Relaxed structures: P63/mmc Tm(10-10) on P-3m1 Pr2O3(01-11)

4 cells of Tm(10-10) on 3 of Pr2O3(01-11), with [1-210] along [1-213]; the film is strained by +3.6% and −0.4% in the plane and −1.1% along its normal. The learned potential PET-MAD placed the film on the substrate, for up to three pairs of terminations. DFT then relaxed up to 6 Å on each side of the interface, with the rest of the substrate held and the rest of the film rigid, and the same atoms of each slab alone.

The interface (O63Pr42Tm32), relaxed in r2SCAN+rVV10:
137
Lattice="-1.9409 6.9046 0 -11.6454 0 0 0 0 46.08" pbc="T T F"
O -9.705 5.916 6.994
O -5.823 5.916 6.994
O -1.941 5.916 6.994
Pr -11.648 4.766 7.609
Pr -7.766 4.766 7.609
Pr -3.885 4.766 7.609
O -9.703 2.801 8.021
O -5.821 2.801 8.021
O -1.939 2.801 8.021
Pr -11.646 1.032 8.148
Pr -7.764 1.032 8.148
Pr -3.883 1.032 8.148
O -11.644 6.829 8.826
O -7.762 6.829 8.826
O -3.881 6.829 8.826
O -11.645 4.283 9.889
O -7.763 4.283 9.889
O -3.881 4.283 9.889
Pr -9.705 3.117 10.542
Pr -5.824 3.117 10.542
Pr -1.942 3.117 10.542
O -11.646 1.281 10.739
O -7.764 1.281 10.739
O -3.882 1.281 10.739
Pr -11.645 6.363 11.108
Pr -7.763 6.363 11.108
Pr -3.881 6.363 11.108
O -9.703 5.23 11.767
O -5.821 5.23 11.767
O -1.939 5.23 11.767
O -9.704 2.6 12.894
O -5.823 2.6 12.894
O -1.941 2.6 12.894
Pr -11.645 1.487 13.557
Pr -7.764 1.487 13.557
Pr -3.882 1.487 13.557
O -11.645 6.547 13.811
O -7.764 6.547 13.811
O -3.882 6.547 13.811
Pr -9.704 4.702 14.066
Pr -5.823 4.702 14.066
Pr -1.941 4.702 14.066
O -11.645 3.59 14.729
O -7.764 3.59 14.729
O -3.882 3.59 14.729
O -11.645 0.963 15.83
O -7.764 0.963 15.83
O -3.882 0.963 15.83
Pr -11.645 6.755 16.493
Pr -7.764 6.755 16.493
Pr -3.882 6.755 16.493
O -9.704 4.91 16.748
O -5.823 4.91 16.748
O -1.941 4.91 16.748
Pr -11.645 3.066 17.002
Pr -7.764 3.066 17.002
Pr -3.882 3.066 17.002
O -9.704 1.953 17.665
O -5.823 1.953 17.665
O -1.941 1.953 17.665
O -11.645 6.231 18.767
O -7.764 6.231 18.767
O -3.882 6.231 18.767
Pr -9.704 5.118 19.429
Pr -5.823 5.118 19.429
Pr -1.941 5.118 19.429
O -11.645 3.273 19.684
O -7.764 3.273 19.684
O -3.882 3.273 19.684
Pr -9.704 1.429 19.939
Pr -5.823 1.429 19.939
Pr -1.941 1.429 19.939
O -11.645 0.316 20.602
O -7.764 0.316 20.602
O -3.882 0.316 20.602
O -9.734 4.583 21.724
O -5.773 4.6 21.732
O -1.976 4.636 21.742
Pr -11.671 3.471 22.436
Pr -7.773 3.481 22.36
O -9.738 1.61 22.542
Pr -3.854 3.499 22.497
O -1.937 1.651 22.552
O -5.776 1.647 22.713
Pr -9.747 6.704 22.868
Pr -5.79 6.722 22.855
Pr -1.965 6.769 22.854
O -7.728 5.58 23.493
O -11.722 5.6 23.568
O -3.885 5.658 23.755
O -7.823 2.925 24.63
O -11.566 2.907 24.734
O -3.816 2.893 24.773
Pr -5.865 1.784 25.317
O -9.696 6.857 25.29
Pr -9.641 1.789 25.577
Pr -1.885 1.943 25.696
Pr -7.818 5.026 25.733
Pr -11.409 5.124 25.8
Pr -3.856 5.015 26.037
O -6.135 6.842 25.964
O -11.677 0.239 26.078
O -5.9 3.846 26.566
O -1.743 4.11 26.588
O -9.633 3.894 26.783
Tm -6.383 6.791 28.143
Tm -11.558 0.603 28.274
Tm -5.893 3.135 28.542
Tm -1.252 4.27 28.636
Tm -9.463 3.532 28.862
Tm -8.152 0.25 29.215
Tm -2.912 1.956 29.76
Tm -3.939 5.465 29.873
Tm -6.754 4.656 31.337
Tm -5.632 1.154 31.447
Tm -11.835 2.73 31.438
Tm -12.793 6.279 31.448
Tm -8.738 1.955 32.312
Tm -9.757 5.432 32.385
Tm -3.434 3.69 32.513
Tm -2.451 0.263 32.573
Tm -11.44 1.108 34.451
Tm -6.102 2.834 34.451
Tm -12.41 4.56 34.451
Tm -7.073 6.287 34.451
Tm -8.287 0.248 35.531
Tm -2.949 1.974 35.531
Tm -9.257 3.7 35.531
Tm -3.92 5.426 35.531
Tm -5.617 1.106 37.511
Tm -11.925 2.832 37.511
Tm -6.587 4.559 37.511
Tm -12.895 6.285 37.511
Tm -2.463 0.243 38.619
Tm -8.771 1.969 38.619
Tm -3.434 3.696 38.619
Tm -9.742 5.422 38.619

The strained slab of P63/mmc Tm(10-10) alone (Tm32), relaxed in r2SCAN+rVV10:
32
Lattice="-1.9409 6.9046 0 -11.6454 0 0 0 0 24" pbc="T T F"
Tm -11.47 1.084 7.081
Tm -6.133 2.81 7.081
Tm -12.441 4.536 7.081
Tm -7.104 6.263 7.081
Tm -8.317 0.221 8.122
Tm -2.979 1.947 8.122
Tm -9.287 3.674 8.122
Tm -3.95 5.4 8.122
Tm -5.648 1.084 9.999
Tm -11.956 2.81 9.999
Tm -6.619 4.536 9.999
Tm -12.927 6.262 9.999
Tm -2.494 0.221 11.04
Tm -8.802 1.948 11.04
Tm -3.465 3.674 11.04
Tm -9.773 5.4 11.04
Tm -11.47 1.083 13.086
Tm -6.133 2.809 13.086
Tm -12.441 4.535 13.086
Tm -7.103 6.261 13.086
Tm -8.317 0.222 14.165
Tm -2.98 1.949 14.165
Tm -9.288 3.675 14.165
Tm -3.95 5.401 14.165
Tm -5.647 1.081 16.146
Tm -11.955 2.807 16.146
Tm -6.618 4.533 16.146
Tm -12.926 6.259 16.146
Tm -2.494 0.218 17.253
Tm -8.802 1.944 17.253
Tm -3.464 3.67 17.253
Tm -9.772 5.396 17.253
